Relaxed structures from a DFT study of these cases:
- (2,4-dimethylpentadienyl)(ethylcyclopentadienyl)ruthenium adsorbed on a full inhibitor layer of acetic acid (bound by AcOH + NH2* → C2H3O2* + NH3; 4.3 per nm²) on amorphous Si3N4 with 4.3 NH2 and 4.3 NH per nm²
- the reaction N-H* + Ru(EtCp)(dmpd) → N-Ru(EtCp)* + Hdmpd (Ru(EtCp)(dmpd) = (2,4-dimethylpentadienyl)(ethylcyclopentadienyl)ruthenium) at a full inhibitor layer of acetic acid (bound by AcOH + NH2* → C2H3O2* + NH3; 4.3 per nm²) on amorphous Si3N4 with 4.3 NH2 and 4.3 NH per nm²
- the reaction N-H* + Ru(EtCp)(dmpd) → N-Ru(dmpd)* + EtCpH (Ru(EtCp)(dmpd) = (2,4-dimethylpentadienyl)(ethylcyclopentadienyl)ruthenium) at a full inhibitor layer of acetic acid (bound by AcOH + NH2* → C2H3O2* + NH3; 4.3 per nm²) on amorphous Si3N4 with 4.3 NH2 and 4.3 NH per nm²
- the reaction [C2H3O2]* + Ru(EtCp)(dmpd) → dmpd* + [C2H3O2]Ru(EtCp) (Ru(EtCp)(dmpd) = (2,4-dimethylpentadienyl)(ethylcyclopentadienyl)ruthenium) at a full inhibitor layer of acetic acid (bound by AcOH + NH2* → C2H3O2* + NH3; 4.3 per nm²) on amorphous Si3N4 with 4.3 NH2 and 4.3 NH per nm²
- (2,4-dimethylpentadienyl)(ethylcyclopentadienyl)ruthenium adsorbed on a full inhibitor layer of acetic acid (bound by AcOH + NH2* → C2H3O2* + NH3; 4.3 per nm²), less one molecule per cell, on amorphous Si3N4 with 4.3 NH2 and 4.3 NH per nm²
- the reaction N-H* + Ru(EtCp)(dmpd) → N-Ru(dmpd)* + EtCpH (Ru(EtCp)(dmpd) = (2,4-dimethylpentadienyl)(ethylcyclopentadienyl)ruthenium) at a full inhibitor layer of acetic acid (bound by AcOH + NH2* → C2H3O2* + NH3; 4.3 per nm²), less one molecule per cell, on amorphous Si3N4 with 4.3 NH2 and 4.3 NH per nm²
- the reaction N-H* + Ru(EtCp)(dmpd) → N-Ru(EtCp)* + Hdmpd (Ru(EtCp)(dmpd) = (2,4-dimethylpentadienyl)(ethylcyclopentadienyl)ruthenium) at a full inhibitor layer of acetic acid (bound by AcOH + NH2* → C2H3O2* + NH3; 4.3 per nm²), less one molecule per cell, on amorphous Si3N4 with 4.3 NH2 and 4.3 NH per nm²
- the reaction [C2H3O2]* + Ru(EtCp)(dmpd) → dmpd* + [C2H3O2]Ru(EtCp) (Ru(EtCp)(dmpd) = (2,4-dimethylpentadienyl)(ethylcyclopentadienyl)ruthenium) at a full inhibitor layer of acetic acid (bound by AcOH + NH2* → C2H3O2* + NH3; 4.3 per nm²), less one molecule per cell, on amorphous Si3N4 with 4.3 NH2 and 4.3 NH per nm²

They can include metastable forms and reference structures, such as a clean host or a free molecule. Learned potentials proposed many of the starting structures, and made any amorphous part.

A slab (C15H40N42O8RuSi31), relaxed in r2SCAN+rVV10 with the first 39 atoms held:
137
Lattice="10.7284 0 0 0.5929 10.8538 0 0 0 30" pbc="T T F"
H 2.188 4.547 6
H 5.754 2.33 6.18
H 10.494 4.261 6.169
H 3.997 7.335 6.398
H 6.981 8.052 6.417
H 3.483 2.948 6.589
H 6.258 10.457 6.727
H 5.228 4.859 6.786
Si 1.007 4.577 6.898
H 1.956 8.568 7.009
H 10.335 1.802 7.178
N 3.734 6.919 7.282
Si 5.192 1.868 7.478
N 3.711 2.662 7.536
N 8.811 6.255 7.483
H 2.967 10.382 7.474
N 5.474 0.144 7.553
H 8.732 0.884 7.606
H 11.187 8.916 7.608
N 0.959 6.191 7.706
Si 7.428 7.49 7.714
N 8.138 0.096 7.828
Si 4.791 5.75 7.882
Si 2.231 7.385 7.867
N 10.335 8.554 8.019
N 1.193 3.546 8.275
Si 10.277 6.88 8.401
N 3.258 10.443 8.433
Si 10.619 2.415 8.501
N 6.178 6.616 8.522
Si 6.697 0.455 8.707
N 6.376 2.136 8.839
Si 2.889 3.427 8.774
Si 9.291 9.658 8.783
Si 8.696 4.95 8.914
N 7.897 8.588 8.904
N 9.094 3.269 8.985
N 3.942 4.813 9.137
N 2.371 7.853 9.543
Si 2.262 0.796 9.615
N 0.546 1.146 9.557
Si 3.481 9.261 9.635
N 9.796 5.96 9.793
Si 7.484 3.036 9.851
N 7.27 4.744 9.883
N 3.076 2.267 9.998
N 4.978 8.641 10.028
Si 6.637 8.917 10.035
Si 6.419 6.197 10.214
N 7.108 10.529 10.334
N 9.649 10.548 10.293
Si 3.94 5.082 10.827
N 3.409 10.558 10.813
Si 10.52 0.29 10.889
Si 1.97 7.064 11.099
N 7.035 7.584 11.092
N 5.008 6.288 11.234
N 2.312 5.338 11.272
N 7.731 2.499 11.494
Si 10.043 5.75 11.457
Si 8.438 10.327 11.482
Si 3.667 2.454 11.612
N 4.67 3.789 11.634
Si 4.702 7.938 11.636
N 0.962 9.702 11.596
N 0.388 7.061 11.737
N 10.539 4.131 11.869
N 3.032 7.99 12.146
N 4.744 1.25 12.156
N 10.478 1.385 12.261
Si 1.463 4.253 12.348
N 8.975 8.855 12.3
Si 4.372 10.709 12.259
Si 9.398 2.778 12.378
Si 10.644 8.58 12.402
Si 6.443 1.699 12.514
N 8.715 6.015 12.521
Si 7.954 7.514 12.497
N 2.223 2.706 12.581
H 4.864 4.105 12.583
N 5.255 9.279 12.611
Si 2.134 9.369 12.821
N 7.401 0.351 12.859
Si 1.263 1.396 13.177
N 2.92 10.847 13.317
H 8.774 5.464 13.371
H 5.569 9.173 13.564
H 7.963 10.711 13.736
N 0.859 8.802 13.85
O 1.501 5.042 13.87
O 7.048 7.646 13.914
O 6.146 2.566 13.955
N 8.974 3.111 13.987
H 8.046 3.51 14.074
O 3.738 4.967 14.114
C 2.649 5.358 14.477
H 0.916 8.078 14.55
O 0.695 1.703 14.731
O 5.502 0.646 14.934
C 5.618 1.855 14.978
C 7.603 8.034 15.084
H 2.929 7.252 15.342
O 8.8 8.048 15.263
C 2.512 6.288 15.647
Ru 10.004 3.144 15.697
H 6.948 4.414 15.835
H 1.302 10.067 15.764
C 1.3 1.221 15.91
H 4.889 3.655 15.88
H 6.253 9.465 15.865
H 7.762 5.941 16.003
H 1.487 6.422 15.976
H 5.699 7.793 16.015
C 6.572 8.441 16.087
C 5.229 2.662 16.167
H 10.261 5.907 16.244
O 2.317 1.705 16.312
C 0.576 0.043 16.464
H 10.233 0.232 16.508
C 7.514 5.026 16.537
H 3.126 5.918 16.469
H 4.458 2.129 16.711
C 10.099 4.956 16.733
H 6.109 2.759 16.803
C 8.801 4.366 16.902
H 6.993 8.417 17.088
C 0.36 4.083 17.297
H 1.429 4.226 17.295
H 1.567 10.644 17.443
C 9.013 3.092 17.545
H 5.707 5.802 17.467
H 8.248 2.377 17.816
C 10.415 2.944 17.816
C 6.658 5.353 17.759
H 0.155 2.101 18.3
H 6.438 4.453 18.338
H 7.177 6.048 18.422
